Relaxed surfaces of Sr2Nb2O7 (P41212)

Miller indices refer to the conventional cell with roughly a = 7.5 Å, c = 10.6 Å. A slab's termination, or an adsorbate's site, needn't be the most stable one. Unless it was free, the lattice is the bulk crystal's, which may come from another functional.

A (100) slab (16 Nb, 56 O and 16 Sr atoms), relaxed in r2SCAN+rVV10:
88
Lattice="7.5343 0 0 0 10.5911 0 0 0 31.4282" pbc="T T F"
O 0.444 8.376 7.683
O 3.325 8.377 7.683
Sr 5.651 9.57 8.106
Nb 1.884 9.265 8.341
O 0.463 0.295 8.61
O 3.302 0.298 8.61
Sr 0.009 6.657 9.728
Sr 3.762 6.655 9.725
O 5.652 8.151 9.835
O 5.649 0.832 9.941
O 5.654 4.891 10.044
O 1.885 5.433 9.976
O 1.885 8.603 10.108
Nb 0.085 1.137 10.238
Nb 3.681 1.14 10.238
O 1.881 1.926 10.262
O 4.238 2.714 11.314
O 7.06 2.708 11.317
O 0.392 10.481 11.549
O 3.372 10.484 11.549
Nb 5.651 4.042 11.615
Sr 1.878 4.005 11.775
Sr 5.645 9.072 11.993
Nb 1.882 9.014 12.137
O 4.238 5.246 12.442
O 7.072 5.24 12.441
O 0.444 7.844 12.407
O 3.327 7.848 12.406
O 1.881 2.65 13.745
Sr 0.007 1.281 13.834
Sr 3.751 1.279 13.839
O 5.648 3.218 13.831
O 1.884 9.869 13.806
O 5.648 10.522 13.796
O 1.885 5.902 13.862
Nb 3.737 6.403 13.868
Nb 7.428 6.444 13.872
O 5.655 7.212 13.862
O 4.232 5.22 15.281
O 7.07 5.217 15.285
O 0.465 7.862 15.256
O 3.314 7.869 15.256
Nb 5.646 3.742 15.599
Sr 1.878 3.894 15.712
Sr 5.657 9.19 15.716
Nb 1.888 9.038 15.83
O 0.465 10.512 16.143
O 3.302 10.516 16.147
O 4.22 2.573 16.172
O 7.069 2.567 16.172
O 5.649 0.607 17.566
Nb 0.107 1.148 17.556
Nb 3.797 1.108 17.56
O 1.879 1.916 17.567
O 5.651 4.574 17.622
O 1.886 5.227 17.632
Sr 3.783 6.574 17.59
Sr 7.527 6.577 17.594
O 1.887 8.513 17.598
O 5.653 7.946 17.684
O 7.09 2.548 19.021
O 4.207 2.552 19.022
O 0.463 10.536 18.987
O 3.296 10.542 18.987
Nb 5.652 3.718 19.291
Sr 1.889 3.776 19.435
Sr 5.656 9.301 19.653
Nb 1.883 9.337 19.813
O 4.162 5.189 19.88
O 7.142 5.185 19.879
O 0.475 8.004 20.111
O 3.296 8.01 20.115
Nb 3.853 6.436 21.19
Nb 7.45 6.433 21.19
O 5.653 7.222 21.166
O 5.649 3.308 21.32
O 1.881 10.187 21.384
O 5.649 0.137 21.453
O 1.885 6.128 21.488
O 1.883 2.855 21.593
Sr 3.772 1.359 21.703
Sr 7.525 1.361 21.7
O 4.232 5.593 22.818
O 7.071 5.591 22.818
Nb 5.65 3.97 23.087
Sr 1.883 4.274 23.322
O 4.21 3.082 23.745
O 7.09 3.08 23.745

A (101) slab (16 Nb, 56 O and 16 Sr atoms), relaxed in r2SCAN+rVV10 with the first 32 atoms held:
88
Lattice="7.5343 0 0 0 12.9976 0 0 0 27.6916" pbc="T T F"
Nb 5.65 7.53 11.834
Sr 5.651 1.005 11.922
Nb 3.862 4.226 11.911
Nb 0.095 4.274 11.945
Sr 1.884 7.495 11.934
Nb 3.672 10.724 11.911
Nb 7.44 10.773 11.945
Nb 1.883 0.969 12.022
O 0.47 2.35 12.302
O 3.287 2.357 12.305
O 1.877 4.803 12.324
O 7.066 8.849 12.314
O 4.245 8.857 12.317
O 5.657 11.304 12.321
O 4.235 4.508 13.849
O 7.057 4.503 13.843
O 0.48 11.014 13.839
O 3.297 11.019 13.846
O 1.882 0.467 13.852
O 5.653 6.958 13.863
O 5.644 0.991 14.225
O 1.89 7.482 14.236
Nb 5.651 5.394 14.938
Sr 3.76 2.066 14.998
Sr 7.527 2.066 14.998
Sr 1.884 5.311 15.004
Sr 0.007 8.565 14.998
Sr 3.775 8.565 14.998
Sr 5.651 11.818 14.992
Nb 1.884 11.735 15.058
O 1.877 3.141 15.771
O 5.657 9.647 15.76
O 1.781 3.085 7.503
O 6.838 8.814 7.814
O 5.584 11.342 7.832
O 5.599 5.361 7.904
O 1.876 11.786 7.999
Sr 7.351 6.584 8.695
Sr 0.006 12.841 8.704
Sr 5.682 3.317 8.835
Sr 1.767 9.711 8.875
Nb 5.829 9.891 8.867
Sr 3.761 12.713 8.858
Sr 3.884 6.394 8.952
Nb 1.869 3.131 9.238
O 5.642 1.09 9.45
O 1.883 7.41 9.45
O 1.866 1.389 9.879
O 0.344 4.04 9.897
O 3.42 4.04 9.87
O 5.547 7.992 10.004
O 4.14 10.367 9.975
O 7.199 10.583 9.962
O 5.635 3.69 11.488
O 4.211 6.121 11.525
O 7.058 6.119 11.495
O 1.873 10.178 11.518
O 0.467 12.659 11.519
O 3.308 12.658 11.501
O 5.744 3.595 16.02
O 7.194 6.124 16.013
O 1.796 10.173 16.033
O 0.34 12.718 16.01
O 3.211 12.659 16.004
O 4.338 6.031 16.059
O 4.239 1.855 17.635
O 0.464 8.224 17.731
O 3.352 8.271 17.742
O 5.664 12.374 17.704
Nb 5.612 3.205 17.837
O 1.864 5.814 17.837
Nb 7.497 6.364 17.854
Nb 0.05 12.822 17.856
O 6.982 1.778 18.011
Sr 1.894 3.134 18.142
Sr 5.635 9.657 18.107
O 1.796 0.492 18.341
Nb 3.778 12.903 18.309
O 7.073 4.489 18.382
Nb 3.755 6.424 18.422
O 5.751 6.916 18.417
Nb 1.949 9.589 18.357
O 3.342 10.984 18.376
O 0.402 11.052 18.38
O 4.275 4.406 18.451
O 4.16 0.271 19.941
O 1.81 9.186 20.007
O 3.439 6.597 20.083

A (111) slab (24 Nb, 84 O and 24 Sr atoms), relaxed in r2SCAN+rVV10 with the first 63 atoms held:
132
Lattice="10.6551 0 0 5.3276 11.8556 0 0 0 30.8746" pbc="T T F"
O 7.988 5.251 12.151
Nb 9.39 8.824 12.389
O 2.669 1.419 12.463
Nb 11.92 2.836 12.509
Sr 6.665 2.895 12.458
O 10.655 4.376 12.459
Sr 3.99 8.818 12.467
O 5.334 0.535 12.771
O 5.99 7.039 13.058
O 9.977 7.039 13.058
O 13.309 7.039 13.058
O 10.661 1.687 13.344
Sr 3.99 5.26 13.648
Nb 11.92 11.242 13.606
O 7.997 0.803 13.653
Nb 9.39 5.254 13.726
O 10.655 9.702 13.656
Sr 6.665 11.183 13.657
O 7.988 8.827 13.964
O 1.994 3.486 14.246
O 5.328 3.481 14.239
O 8.661 3.472 14.239
O 13.322 9.976 14.542
Sr 4.001 1.697 14.838
O 7.986 6.136 14.835
Sr 11.982 7.62 14.847
Nb 6.727 7.679 14.796
Nb 9.256 1.691 14.915
O 5.328 9.099 14.854
O 10.649 5.269 15.146
O 8.001 11.769 15.437
O 11.334 11.769 15.437
O 15.32 11.769 15.437
O 5.322 6.415 15.729
O 10.655 2.584 16.021
Sr 6.654 4.063 16.028
O 2.658 5.548 16.039
Sr 9.328 9.986 16.037
Nb 14.584 9.992 15.959
Nb 12.054 4.004 16.079
O 7.994 1.707 16.333
O 7.321 8.198 16.629
O 10.655 8.203 16.636
O 13.989 8.212 16.636
O 2.661 2.857 16.911
Nb 4.062 6.43 17.149
Sr 1.337 0.501 17.217
O 5.328 1.982 17.219
Sr 9.318 6.424 17.227
O 13.324 10.881 17.222
Nb 6.593 0.442 17.269
O 5.334 9.997 17.531
O 4.649 4.645 17.817
O 7.982 4.645 17.817
O 11.317 4.645 17.817
O 10.661 11.148 18.103
Sr 9.318 2.866 18.407
O 5.328 7.308 18.415
Nb 6.593 8.848 18.365
Sr 11.992 8.789 18.417
O 7.997 10.264 18.412
Nb 4.062 2.86 18.485
O 13.316 6.433 18.723
O 7.223 4.978 6.689
O 4.985 6.825 7.531
Nb 6.127 5.371 7.974
O 5.213 3.812 8.533
O 4.866 9.391 8.487
Sr 6.337 1.512 8.922
Sr 9.242 7.511 8.982
Nb 4.156 7.857 9.003
O 12.995 11.193 9.034
O 10.502 5.907 9.418
O 7.241 5.962 9.429
O 3.473 5.753 9.487
O 13.085 8.447 9.704
O 2.612 0.252 9.799
Sr 6.69 10.026 10.072
O 10.604 11.391 10.099
Sr 9.509 3.986 10.192
Nb 12.082 10.18 10.183
Nb 4.064 4.181 10.288
O 7.842 2.295 10.392
O 4.55 2.243 10.544
O 5.26 7.648 10.499
O 11.215 2.381 10.832
O 10.556 8.772 10.834
Nb 3.75 0.508 11.137
Sr 12.03 6.388 11.16
O 7.961 7.944 11.155
O 5.41 4.912 11.337
Sr 9.388 0.677 11.354
Nb 6.771 6.46 11.421
O 2.7 4.118 11.547
O 5.342 10.617 11.698
O 12.833 10.589 11.833
O 8.599 10.527 11.903
O 7.362 1.1 18.896
O 3.27 1.125 18.963
O 10.729 1.122 19.202
O 8.04 7.573 19.209
O 10.691 6.798 19.387
O 2.604 3.717 19.63
Sr 6.47 5.277 19.552
Nb 12.152 5.269 19.569
Sr 14.644 11.101 19.625
Nb 9.074 11.216 19.782
O 5.262 2.871 19.885
O 5.862 9.285 20.004
O 13.171 9.314 20.418
O 10.558 4.223 20.509
O 9.822 9.351 20.507
Nb 9.441 7.499 20.569
O 5.329 0.065 20.695
Sr 4.138 7.592 20.774
Sr 1.468 1.796 20.877
O 7.993 3.104 20.853
Nb 6.694 1.457 20.996
O 7.913 11.476 21.091
O 8.185 5.974 21.201
O 12.674 5.934 21.268
O 5.173 5.682 21.429
O 7.911 0.239 21.596
Nb 9.057 4.413 21.618
Sr 11.78 10.105 21.955
O 10.397 6.892 22.095
Sr 4.291 3.862 22.246
O 5.967 2.127 22.492
O 1.859 3.646 22.693
Nb 11.701 5.298 22.911
O 9.844 4.404 23.277
O 12.486 6.067 24.242

A (103) slab (32 Nb, 112 O and 32 Sr atoms), relaxed in r2SCAN+rVV10 with the first 64 atoms held:
176
Lattice="7.5343 0 0 0 24.9612 0 0 0 28.2128" pbc="T T F"
O 1.89 0.535 11.917
O 5.644 13.028 11.911
O 5.657 4.805 12.13
O 0.478 6.353 12.106
O 3.299 6.358 12.112
O 1.877 17.282 12.131
O 4.237 18.833 12.124
O 7.055 18.828 12.117
O 0.468 10.892 12.912
O 3.289 10.894 12.919
O 4.247 23.362 12.917
O 7.064 23.361 12.909
Nb 5.65 19.897 13.046
Sr 0.007 1.103 13.113
Sr 3.775 1.103 13.112
Sr 5.651 7.35 13.109
Sr 3.76 13.584 13.112
Sr 7.527 13.584 13.113
Sr 1.884 19.817 13.116
Nb 1.883 7.27 13.179
O 0.48 3.805 13.309
O 3.297 3.806 13.317
O 4.235 16.275 13.313
O 7.057 16.273 13.306
O 0.47 8.334 14.102
O 3.287 8.34 14.108
O 5.644 9.885 14.094
O 4.245 20.814 14.119
O 7.066 20.81 14.113
O 1.89 22.362 14.095
O 5.657 1.671 14.309
O 1.877 14.139 14.314
O 1.882 5.932 14.525
O 5.653 18.401 14.531
Nb 1.884 3.834 14.724
Sr 5.651 3.939 14.708
Nb 0.095 10.185 14.738
Nb 3.862 10.16 14.684
Sr 1.884 16.406 14.714
Nb 5.651 16.511 14.697
Nb 3.672 22.64 14.684
Nb 7.44 22.666 14.738
O 1.886 1.943 14.891
O 5.649 14.412 14.896
O 5.644 6.205 15.108
O 1.89 18.674 15.113
O 1.877 10.459 15.328
O 4.237 12.01 15.32
O 7.055 12.005 15.314
O 5.657 22.944 15.327
O 0.478 24.492 15.303
O 3.299 24.496 15.309
O 0.468 4.07 16.108
O 3.289 4.072 16.116
O 4.247 16.54 16.113
O 7.064 16.538 16.105
Nb 5.65 13.075 16.242
Sr 5.651 0.528 16.306
Sr 3.76 6.761 16.309
Sr 7.527 6.761 16.309
Sr 1.884 12.995 16.312
Sr 0.007 19.242 16.309
Sr 3.775 19.242 16.309
Nb 1.883 0.448 16.376
O 6.001 5.501 7.184
O 4.098 16.935 7.308
O 1.423 18.279 7.326
O 3.38 4.098 7.504
Sr 1.138 5.239 7.719
O 7.221 9.495 7.693
O 2.024 11.156 7.682
Sr 6.374 17.884 7.684
O 5.687 23.615 7.691
O 1.92 23.616 8.116
Nb 4.989 4.491 8.241
Nb 2.535 17.149 8.198
O 5.572 11.54 8.291
O 5.805 2.699 8.429
Nb 0.121 11.051 8.368
O 1.767 15.393 8.434
O 5.839 19.918 8.478
Nb 7.48 23.82 8.479
Nb 3.891 23.856 8.466
O 1.846 7.091 8.597
Nb 3.681 11.519 8.566
O 3.986 0.611 8.941
O 0.334 13.113 8.943
O 7.403 0.581 8.96
O 3.435 13.245 9.019
O 7.145 4.953 9.732
O 4.335 5.325 9.842
Sr 0.025 7.904 9.784
O 0.27 17.573 9.766
O 3.216 17.867 9.816
Sr 3.605 7.775 9.928
Nb 1.644 14.132 9.873
Sr 0.108 20.056 9.93
Sr 4.001 20.16 9.924
Nb 5.72 1.755 10.044
Sr 1.924 1.859 10.012
Sr 5.628 14.251 9.974
O 4.16 22.991 10.037
O 0.399 10.508 10.107
O 3.444 10.547 10.099
O 7.227 22.974 10.052
O 4.289 2.606 10.877
O 1.955 4.129 10.917
O 0.405 15.04 10.949
O 3.217 15.161 10.875
O 5.59 16.587 10.907
O 2.009 20.965 10.921
O 7.105 2.514 10.981
O 5.609 8.424 10.967
O 5.67 0.087 11.129
O 1.897 12.612 11.203
Nb 7.47 4.621 11.527
Nb 3.839 16.872 11.55
Nb 0.086 17.009 11.546
Nb 3.676 4.585 11.584
O 1.894 8.756 11.612
O 5.7 21.26 11.557
Nb 1.88 10.706 11.688
Sr 5.669 10.671 11.655
Sr 1.883 23.129 11.672
Nb 5.654 23.185 11.689
O 4.189 9.417 16.389
O 7.099 9.419 16.384
O 0.465 21.999 16.395
O 3.316 21.996 16.4
O 0.432 1.442 17.238
O 3.331 1.442 17.246
O 4.215 13.868 17.243
O 7.089 13.869 17.235
O 1.888 15.419 17.262
O 5.647 3.136 17.359
O 5.653 11.621 17.742
O 5.657 19.782 17.696
O 1.877 7.212 17.793
O 1.879 24.179 17.783
Sr 1.893 9.611 17.91
O 5.647 7.567 18.003
Sr 5.637 22.062 17.992
Nb 3.768 3.223 18.063
Nb 7.528 3.222 18.057
Nb 5.654 9.723 18.108
Nb 0.067 15.787 18.072
Nb 3.715 15.778 18.081
O 1.884 20.157 18.066
Nb 1.877 22.077 18.157
O 1.88 3.665 18.433
O 5.654 16.141 18.407
O 1.883 11.9 18.472
O 0.528 17.594 18.474
O 3.243 17.584 18.495
O 5.648 24.459 18.468
O 4.098 5.168 18.743
O 7.196 5.168 18.73
Nb 5.649 6.151 19.221
O 4.192 9.843 19.19
O 7.116 9.84 19.187
O 0.424 22.461 19.188
O 3.328 22.467 19.19
Sr 3.854 12.529 19.297
Sr 7.449 12.537 19.295
Sr 0.068 24.946 19.373
Sr 3.693 24.949 19.373
Sr 1.877 5.851 19.546
Nb 1.896 18.819 19.543
O 4.027 2.393 19.631
O 7.27 2.391 19.624
O 0.278 14.886 19.627
O 3.498 14.877 19.635
Sr 5.663 18.364 19.594
O 0.458 19.135 20.575
O 3.338 19.176 20.556
O 5.662 6.648 20.886

A (213) slab (40 Nb, 140 O and 40 Sr atoms), relaxed in r2SCAN+rVV10 with the first 88 atoms held:
220
Lattice="15.0234 0 0 3.7785 16.418 0 0 0 27.4441" pbc="T T F"
O 1.821 2.378 11.665
O 9.333 2.394 11.669
O 4.166 8.545 11.651
O 6.997 8.547 11.665
O 14.497 8.545 11.677
O 11.673 8.555 11.658
O 5.584 3.04 11.814
O 13.082 3.037 11.827
O 3.255 13.939 11.986
O 7.948 13.95 11.964
O 15.448 13.947 11.975
O 10.771 13.951 11.985
Sr 3.703 4.331 12.12
Sr 7.459 4.341 12.122
Sr 11.207 4.339 12.13
Sr 14.963 4.329 12.127
Sr 5.592 12.54 12.12
Nb 9.276 12.473 12.135
Sr 13.096 12.548 12.13
Nb 16.925 12.615 12.114
O 3.23 11.135 12.273
O 7.924 11.147 12.261
O 10.753 11.143 12.287
O 15.427 11.139 12.268
O 1.821 5.622 12.427
O 9.333 5.641 12.432
O 0.413 0.117 12.583
O 3.239 0.118 12.59
O 7.913 0.13 12.575
O 10.742 0.122 12.6
O 5.587 6.283 12.584
O 13.079 6.284 12.581
O 9.333 8.885 13.194
O 16.845 8.869 13.19
Sr 5.57 1.318 13.341
Nb 9.39 1.253 13.303
Sr 13.074 1.306 13.346
Nb 11.238 9.472 13.262
Nb 14.993 9.602 13.293
Nb 1.742 1.371 13.385
Nb 7.428 9.441 13.395
Nb 3.673 9.571 13.425
O 5.576 10.168 13.486
O 13.09 10.163 13.504
O 3.218 2.502 14.103
O 7.895 2.51 14.096
O 10.718 2.499 14.114
O 15.411 2.499 14.089
O 9.333 12.766 14.106
O 16.845 12.75 14.102
O 5.584 13.412 14.251
O 13.082 13.409 14.264
O 4.169 7.904 14.401
O 6.993 7.906 14.422
O 11.669 7.902 14.413
O 14.5 7.893 14.424
Nb 5.498 6.427 14.572
Sr 1.814 6.494 14.558
Sr 9.318 6.503 14.567
Nb 13.146 6.57 14.552
Sr 3.703 14.703 14.557
Sr 7.459 14.713 14.56
Sr 11.207 14.712 14.567
Sr 14.963 14.702 14.565
O 4.146 5.102 14.698
O 6.974 5.098 14.724
O 11.649 5.094 14.705
O 14.475 5.09 14.711
O 9.333 16.013 14.869
O 16.845 15.995 14.865
O 1.808 0.238 15.022
O 9.301 0.239 15.019
O 3.239 10.491 15.028
O 7.913 10.503 15.012
O 10.742 10.495 15.037
O 15.436 10.49 15.021
O 5.555 2.84 15.632
O 13.066 2.824 15.628
Nb 7.459 3.426 15.699
Nb 11.215 3.557 15.73
Nb 9.39 11.625 15.74
Nb 3.65 3.395 15.832
Sr 5.57 11.691 15.779
Sr 13.074 11.679 15.783
Nb 16.765 11.744 15.822
Nb 14.918 3.526 15.863
O 1.797 4.122 15.923
O 9.312 4.118 15.942
O 3.303 12.456 7.76
O 7.878 12.475 7.776
O 10.776 12.518 7.766
O 15.424 12.476 7.765
O 9.353 2.504 7.977
O 1.774 2.578 7.99
O 13.08 4.911 7.994
O 5.589 4.955 7.996
O 9.332 5.48 8.239
O 1.851 5.505 8.287
Sr 5.626 13.568 8.51
Sr 13.06 13.576 8.485
Nb 9.314 13.243 8.602
Nb 16.887 13.197 8.577
Nb 14.981 5.037 8.689
Nb 3.721 5.083 8.713
Nb 7.457 5.091 8.707
Nb 11.227 5.082 8.704
O 15.501 14.685 9.241
O 5.589 8.462 9.307
O 13.086 8.515 9.321
O 9.348 9.074 9.299
O 16.839 9.077 9.317
O 7.979 14.693 9.288
O 10.721 14.694 9.278
O 18.227 14.671 9.284
Sr 7.454 10.357 9.394
Sr 11.208 10.403 9.385
Sr 14.969 10.39 9.409
Sr 3.724 10.338 9.454
O 3.552 3.566 9.643
O 7.619 3.576 9.635
Nb 9.311 1.933 9.655
Nb 1.843 1.961 9.656
O 11.061 3.588 9.652
O 15.111 3.576 9.686
O 0.342 0.792 9.788
O 3.292 0.787 9.761
O 7.855 0.777 9.776
O 10.816 0.781 9.816
Sr 5.595 1.941 9.798
Sr 13.07 1.961 9.81
O 5.587 11.779 9.874
O 13.093 11.799 9.865
O 14.569 6.208 10.038
O 4.063 6.195 10.098
O 7.132 6.208 10.078
O 11.556 6.23 10.063
O 9.345 12.172 10.171
O 16.862 12.174 10.183
O 5.584 14.937 10.726
O 13.124 14.936 10.718
Nb 13.132 7.533 10.833
Nb 15.018 15.512 10.838
Sr 9.328 7.509 10.948
Nb 5.556 7.583 10.897
Nb 11.193 15.483 10.929
Nb 3.73 15.584 10.865
Sr 1.828 7.499 10.953
Nb 7.508 15.562 10.958
O 9.352 16.278 11.124
O 16.865 16.256 11.117
O 5.577 6.947 16.493
O 13.05 6.944 16.52
O 7.858 12.847 16.473
O 3.273 12.859 16.465
O 10.81 12.867 16.477
O 15.328 12.882 16.479
O 3.244 1.803 16.84
O 7.857 1.827 16.822
O 10.756 1.849 16.833
O 15.388 1.843 16.825
O 1.816 7.445 16.773
O 9.323 7.465 16.755
Nb 1.766 0.491 17.12
Sr 5.569 0.512 17.074
Sr 13.048 0.527 17.066
Nb 9.338 0.589 17.113
O 4.132 15.481 17.226
O 6.99 15.479 17.221
O 11.681 15.482 17.26
O 14.528 15.497 17.267
Sr 3.72 8.628 17.389
Sr 14.939 8.639 17.363
Sr 7.439 8.681 17.353
Sr 11.198 8.684 17.355
O 4.146 4.299 17.456
O 6.935 4.314 17.484
O 11.695 4.34 17.475
O 14.453 4.316 17.507
O 9.333 10.693 17.473
O 16.823 10.714 17.472
O 5.556 10.177 17.591
O 13.092 10.175 17.591
Nb 5.628 5.808 18.025
Nb 7.505 13.808 18.022
Nb 11.098 13.858 18.047
Nb 13.016 5.855 18.075
Nb 3.598 13.821 18.056
Nb 14.989 13.848 18.091
O 5.556 13.369 18.205
O 13.096 13.37 18.25
O 9.318 14.577 18.183
O 16.84 14.561 18.198
Sr 9.286 5.616 18.325
Sr 1.843 5.627 18.386
O 1.791 0.793 18.917
O 9.309 0.825 18.922
O 4.187 6.554 18.875
O 14.465 6.599 18.885
O 6.997 6.662 18.855
O 11.628 6.663 18.9
O 5.558 1.465 19.26
O 13.065 1.472 19.251
Sr 7.544 2.545 19.333
Sr 11.069 2.535 19.344
Sr 3.565 2.515 19.36
Sr 15.067 2.505 19.384
Nb 9.333 11.016 19.381
Nb 16.824 11.005 19.395
O 3.245 12.635 19.467
O 7.903 12.648 19.45
O 10.752 12.649 19.466
O 15.436 12.654 19.49
Sr 5.578 11.145 19.633
Sr 13.06 11.141 19.638
O 3.226 9.992 19.814
O 7.903 10.011 19.813
O 10.756 9.996 19.802
O 15.402 9.988 19.805
O 1.799 3.867 19.9
O 9.314 3.895 19.894

A (223) slab (40 Nb, 140 O and 40 Sr atoms), relaxed in r2SCAN+rVV10 with the first 86 atoms held:
220
Lattice="10.6551 0 0 5.3276 26.5355 0 0 0 26.3036" pbc="T T F"
O 5.328 19.719 11.148
O 2.673 3.132 11.151
O 6.006 3.132 11.151
O 9.993 3.132 11.151
O 10.655 13.081 11.154
Nb 9.256 1.29 11.346
O 7.988 12.165 11.3
Sr 4.001 1.27 11.421
Sr 6.665 14.537 11.421
Nb 11.92 14.605 11.381
O 5.334 16.915 11.536
O 7.986 9.361 11.675
O 13.324 15.99 11.681
O 7.321 25.94 11.682
O 10.655 25.944 11.69
O 13.989 25.952 11.692
O 10.649 8.452 11.825
Nb 6.727 10.886 11.913
Nb 14.718 24.107 11.877
Sr 11.982 10.819 11.953
Sr 9.318 24.087 11.953
O 2.667 13.191 12.075
O 10.655 5.654 12.204
O 5.328 12.273 12.224
O 4.649 22.231 12.214
O 7.982 22.231 12.214
O 11.317 22.231 12.214
O 7.994 4.736 12.354
Nb 12.054 7.041 12.516
Sr 6.654 7.108 12.476
Sr 9.318 20.375 12.476
O 5.322 9.475 12.604
Nb 14.718 20.355 12.552
O 7.997 1.937 12.747
O 7.321 18.523 12.746
O 10.655 18.519 12.738
O 13.989 18.51 12.737
O 2.658 8.566 12.754
O 10.661 1.012 12.893
Nb 6.593 3.323 13.048
Sr 1.337 3.39 13.008
Sr 9.328 16.657 13.007
O 2.661 5.763 13.128
Nb 3.928 16.638 13.083
O 5.328 4.847 13.275
O 4.665 14.795 13.278
O 8.001 14.795 13.278
O 11.334 14.795 13.278
O 5.328 24.744 13.281
O 13.316 23.828 13.427
Sr 9.328 12.933 13.548
Nb 3.928 12.953 13.472
Sr 11.992 26.201 13.547
Nb 6.593 26.268 13.507
O 5.334 2.043 13.662
O 2.669 1.118 13.808
O 3.334 11.08 13.818
O 7.321 11.068 13.809
O 10.655 11.072 13.817
O 13.313 21.024 13.801
Nb 4.062 9.235 14.004
O 5.322 20.115 13.951
Nb 12.054 22.55 14.039
Sr 9.318 9.215 14.079
Sr 6.654 22.483 14.079
O 7.994 24.855 14.201
O 4.649 7.359 14.341
O 7.982 7.359 14.341
O 11.317 7.359 14.341
O 5.328 17.318 14.331
O 10.655 23.936 14.351
O 13.322 16.399 14.48
Sr 9.318 5.503 14.602
Nb 6.727 18.704 14.642
Sr 11.982 18.771 14.602
Nb 4.062 5.483 14.678
O 10.649 21.138 14.731
O 3.334 3.638 14.863
O 10.655 3.647 14.865
O 7.321 3.651 14.873
O 13.324 13.601 14.874
O 7.986 20.23 14.88
O 5.334 12.676 15.019
Sr 9.328 1.785 15.134
Sr 6.665 15.053 15.134
Nb 11.92 14.986 15.174
O 5.84 10.156 7.232
O 9.766 24.264 7.167
Sr 9.424 0.596 7.864
O 13.416 25.503 7.928
O 2.36 7.857 8.022
O 9.003 21.279 7.968
O 5.857 25.515 8.061
Sr 11.752 10.007 8.214
Sr 14.721 23.565 8.203
O 10.867 12.355 8.321
O 8.097 11.882 8.41
O 5.382 21.691 8.42
Nb 9.25 23.221 8.429
O 9.551 17.874 8.473
O 5.607 4.288 8.588
O 2.46 5.027 8.575
Nb 6.939 10.402 8.558
Sr 4.02 19.825 8.601
O 12.763 21.694 8.579
Sr 6.928 6.428 8.747
O 7.921 8.822 8.838
O 5.611 1.433 8.906
Nb 1.509 6.531 8.943
O 10.553 7.961 9.046
O 13.315 17.99 8.954
Nb 9.34 19.738 8.989
O 5.984 18.003 9.092
O 2.563 0.625 9.248
O 9.035 14.474 9.165
Sr 3.968 16.104 9.27
Sr 1.348 2.91 9.376
Nb 6.518 2.916 9.358
O 10.606 5.281 9.43
O 8.11 4.291 9.467
Nb 9.317 16.226 9.523
O 7.938 24.089 9.473
Nb 9.624 12.388 9.554
O 5.306 14.242 9.577
Sr 11.811 25.705 9.572
Nb 6.75 25.825 9.636
O 12.674 14.367 9.746
O 10.628 23.219 9.694
O 8.129 1.583 9.838
O 2.516 10.525 9.89
Sr 3.863 12.545 9.856
O 9.958 10.515 10.038
O 10.711 20.269 10.046
O 10.645 0.685 10.108
O 5.814 10.574 10.106
O 8.016 19.668 10.222
Sr 3.966 8.735 10.281
Nb 12.224 21.957 10.272
O 5.455 6.904 10.396
Nb 9.389 8.588 10.392
Sr 6.475 21.994 10.396
O 5.294 24.307 10.507
O 13.314 23.476 10.581
Sr 4.068 4.985 10.658
O 8.575 6.835 10.654
O 2.204 6.879 10.676
O 7.983 16.701 10.662
Nb 9.305 4.934 10.813
O 10.664 16.131 10.778
Nb 6.447 18.219 10.816
Sr 12.215 18.29 10.921
O 13.362 20.608 11.027
Nb 3.896 1.704 15.202
O 7.892 17.444 15.378
O 5.795 26.455 15.368
O 10.07 26.517 15.401
O 5.316 9.745 15.472
O 10.521 16.365 15.45
O 2.704 8.964 15.552
Sr 12.176 11.321 15.576
O 13.218 26.522 15.581
Nb 6.426 11.358 15.707
Nb 9.292 24.632 15.691
O 10.659 13.432 15.822
O 2.635 6.079 15.944
O 7.949 12.815 15.932
O 12.827 22.713 15.911
O 8.576 22.773 15.899
Sr 14.638 24.621 15.877
Sr 6.516 7.564 16.042
O 5.309 5.342 16.113
Nb 9.377 21.001 16.139
Sr 14.618 20.87 16.211
O 5.423 22.732 16.195
Nb 1.549 7.594 16.259
O 7.968 9.838 16.344
O 5.299 2.525 16.513
O 10.67 9.288 16.469
O 5.784 19.032 16.47
O 9.956 19.05 16.506
O 2.745 1.55 16.636
Nb 6.672 3.781 16.624
Sr 1.396 3.791 16.697
Sr 3.905 17.079 16.668
O 13.177 19.061 16.677
O 12.68 15.213 16.815
O 10.622 6.251 16.864
O 5.281 15.295 16.979
Nb 9.572 17.223 17.027
O 8.042 25.38 16.958
Nb 1.131 0.175 17.118
Nb 9.3 13.329 17.057
O 7.759 5.598 17.243
O 10.532 24.322 17.152
Sr 6.52 0.117 17.334
Sr 3.907 13.525 17.264
O 5.919 11.433 17.445
O 10.92 1.745 17.48
O 7.77 2.751 17.546
Nb 9.32 9.806 17.549
O 8.979 15.04 17.459
O 10.52 21.615 17.507
O 2.658 11.515 17.596
Nb 12.11 23.059 17.636
O 7.901 20.787 17.702
Sr 3.84 9.76 17.777
Sr 6.914 23.222 17.799
O 1.997 7.988 17.949
Nb 6.915 19.216 18.003
O 13.038 24.574 18.027
O 5.583 25.407 18.003
Nb 9.262 6.326 18.149
O 9.535 11.633 18.093
O 8.067 17.717 18.185
O 10.827 17.22 18.253
Sr 11.748 19.582 18.342
O 8.913 8.251 18.571
O 12.936 21.756 18.599
O 5.829 19.473 19.337
O 9.717 5.365 19.496
